Relaxed structures from a DFT study of gaseous TeF4; name: tellurium tetrafluoride

They can include metastable forms and fragments. An ion may have rearranged or come apart. Learned potentials proposed many of the starting structures.

The neutral form of TeF4 (4 F and 1 Te atoms, singlet), relaxed in ωB97X-D3(BJ):
5
pbc="F F F"
Te 0.365 0.046 -0.451
F -0.041 -1.814 -0.613
F 0.425 1.862 0.142
F 0.716 -0.361 1.314
F -1.465 0.267 -0.392

The cation of TeF4 (4 F and 1 Te atoms, charge +1, doublet), relaxed in ωB97X-D3(BJ):
5
pbc="F F F"
Te 0.201 -0.13 0.269
F -1.074 1.142 0.267
F 1.635 1.057 0.136
F -0.933 -1.513 0.809
F 0.171 -0.557 -1.481

The anion of TeF4 (4 F and 1 Te atoms, charge -1, doublet), relaxed in ωB97X-D3(BJ):
5
pbc="F F F"
Te 0.143 0.024 -0.155
F -0.227 -1.939 -0.435
F 0.155 1.929 0.511
F 1.432 -0.464 1.319
F -1.504 0.451 -1.24
